Relaxed structures: GaAs0.375Sb0.625/In0.375Al0.3125Ga0.3125As on In0.375Al0.3125Ga0.3125As(001)

Each layer is strained to the substrate's lattice, and an alloy is one quasirandom cell.

Bulk GaAs0.375Sb0.625, strained in its (001) plane (GaAs0.375Sb0.625), relaxed in r2SCAN+rVV10:
{"group": "Pm", "cell": {"a": 8.229, "b": 8.229, "c": 12.08, "beta": 90.0}, "sites": [["As", "1a", 0.0041, 0, 0.4327], ["As", "1a", 0.4954, 0, 0.9425], ["As", "1a", 0.4969, 0, 0.4329], ["As", "1b", 0.4947, 0.5, 0.4328], ["As", "2c", 0.2551, 0.2465, 0.1918], ["Ga", "1a", 0.2514, 0, 0.312], ["Ga", "1a", 0.2629, 0, 0.8179], ["Ga", "1a", 0.7359, 0, 0.8214], ["Ga", "1a", 0.7502, 0, 0.3248], ["Ga", "1b", 0.2498, 0.5, 0.8078], ["Ga", "1b", 0.2615, 0.5, 0.3045], ["Ga", "1b", 0.7362, 0.5, 0.3172], ["Ga", "1b", 0.7502, 0.5, 0.8121], ["Ga", "2c", 0.0012, 0.236, 0.5559], ["Ga", "2c", 0.0129, 0.2498, 0.0736], ["Ga", "2c", 0.4889, 0.2377, 0.0647], ["Ga", "2c", 0.4979, 0.2497, 0.5473], ["Sb", "1a", 0.0032, 0, 0.942], ["Sb", "1b", 0.0028, 0.5, 0.4339], ["Sb", "1b", 0.0042, 0.5, 0.9418], ["Sb", "1b", 0.496, 0.5, 0.941], ["Sb", "2c", 0.2538, 0.2452, 0.6832], ["Sb", "2c", 0.7455, 0.2456, 0.6835], ["Sb", "2c", 0.7468, 0.2463, 0.1913]]}

Bulk In0.375Al0.3125Ga0.3125As, strained in its (001) plane (5 Al, 16 As, 5 Ga and 6 In atoms), relaxed in r2SCAN+rVV10:
32
Lattice="8.2293 0 0 0 8.2293 0 0 0 11.6217" pbc="T T T"
Al 0.001 4.186 0.715
Al 4.114 4.167 0.731
Ga 4.111 8.152 0.739
In 8.228 8.159 0.721
As 2.066 4.223 2.091
As 6.164 4.231 2.089
As 2.148 8.128 2.206
As 6.076 8.128 2.206
In 2.093 2.095 3.635
In 6.135 2.098 3.632
Ga 2.095 6.138 3.625
Al 6.144 6.141 3.622
As 0.002 6.077 4.949
As 4.119 6.153 5.062
As 0 2.157 5.175
As 4.112 2.059 5.28
Al 0.001 4.188 6.525
Ga 4.113 4.173 6.542
Ga 4.111 8.159 6.55
In 8.228 8.162 6.533
As 2.065 4.221 7.907
As 6.165 4.23 7.906
As 2.148 8.128 8.015
As 6.076 8.129 8.015
In 2.096 2.092 9.448
In 6.132 2.096 9.445
Ga 2.098 6.14 9.434
Al 6.139 6.145 9.433
As 0.001 6.074 10.757
As 4.119 6.147 10.875
As 0 2.155 10.986
As 4.113 2.054 11.099

A superlattice of the two layers (8 Al, 35 As, 31 Ga, 9 In and 13 Sb atoms), relaxed in r2SCAN:
96
Lattice="8.2293 0 0 0 8.2293 0 0 0 35.5624" pbc="T T T"
Ga 4.017 4.124 0.828
Ga 0.101 4.157 0.823
Ga 0.102 8.2 0.823
Ga 4.019 8.224 0.79
As 2.065 4.123 2.314
Sb 6.167 4.126 2.31
As 2.075 8.226 2.3
Sb 6.159 8.223 2.297
Ga 2.061 2.058 3.738
Ga 2.115 6.177 3.706
Ga 6.172 2.058 3.883
Ga 6.075 6.177 3.871
As 0.027 2.057 5.219
As 4.088 2.059 5.213
As 4.062 6.175 5.236
Sb 0.019 6.177 5.298
Ga 4.096 0.009 6.622
Ga 4.096 4.111 6.622
Ga 0.009 0.133 6.74
Ga 0.009 3.987 6.738
Sb 2.088 0.047 8.279
Sb 6.134 0.043 8.282
Sb 2.09 4.073 8.281
Sb 6.133 4.076 8.284
Ga 2.053 6.176 9.795
Ga 6.179 6.176 9.844
Ga 2.161 2.057 9.918
Ga 6.059 2.058 9.958
Sb 0.026 2.061 11.431
As 4.079 2.051 11.415
Sb 0.036 6.175 11.435
Sb 4.086 6.182 11.408
Ga 4.037 0.113 12.919
Ga 4.033 4.006 12.884
Ga 0.109 0.01 13.038
Ga 0.107 4.111 13.04
As 2.131 4.077 14.44
Sb 6.123 4.069 14.448
As 2.113 0.048 14.462
Sb 6.147 0.056 14.475
Ga 2.187 6.171 15.788
Ga 2.095 2.072 15.946
Ga 6.012 6.17 15.952
Ga 6.164 2.074 16.125
Sb 0.026 6.086 17.261
As 0.054 2.148 17.399
As 4.058 6.173 17.406
As 4.083 2.044 17.477
Al 4.092 4.133 18.824
In 0.023 0.035 18.925
Al 0.028 4.067 18.918
Ga 4.085 8.195 18.865
As 6.141 4.185 20.221
As 2.095 4.18 20.272
As 6.058 8.15 20.348
As 2.167 8.151 20.4
Al 6.141 6.131 21.747
In 6.112 2.09 21.825
Ga 2.101 6.129 21.786
In 2.118 2.089 21.859
As 8.224 6.069 23.106
As 4.13 6.143 23.229
As 8.223 2.152 23.359
As 4.123 2.051 23.509
Al 0 4.186 24.708
Ga 4.118 4.176 24.743
In 8.227 8.151 24.718
Ga 4.116 8.137 24.752
As 2.063 4.221 26.108
As 6.171 4.231 26.105
As 2.147 8.121 26.22
As 6.081 8.122 26.22
Al 6.141 6.138 27.639
In 2.099 2.092 27.665
In 6.134 2.097 27.652
Ga 2.099 6.134 27.651
As 8.223 6.069 28.965
As 4.13 6.135 29.096
As 8.224 2.156 29.208
As 4.123 2.062 29.33
Al 4.125 4.172 30.611
Al 8.22 4.195 30.559
Ga 4.123 8.144 30.582
In 8.214 8.149 30.557
As 2.044 4.249 31.937
As 6.186 4.247 31.993
As 2.143 8.111 32.02
As 6.08 8.112 32.079
In 2.051 2.086 33.416
In 6.17 2.085 33.506
Ga 2.075 6.157 33.492
Al 6.157 6.156 33.556
As 0.039 6.179 34.917
As 4.078 6.151 34.947
As 4.066 2.078 35.044
As 0.041 2.062 35.067
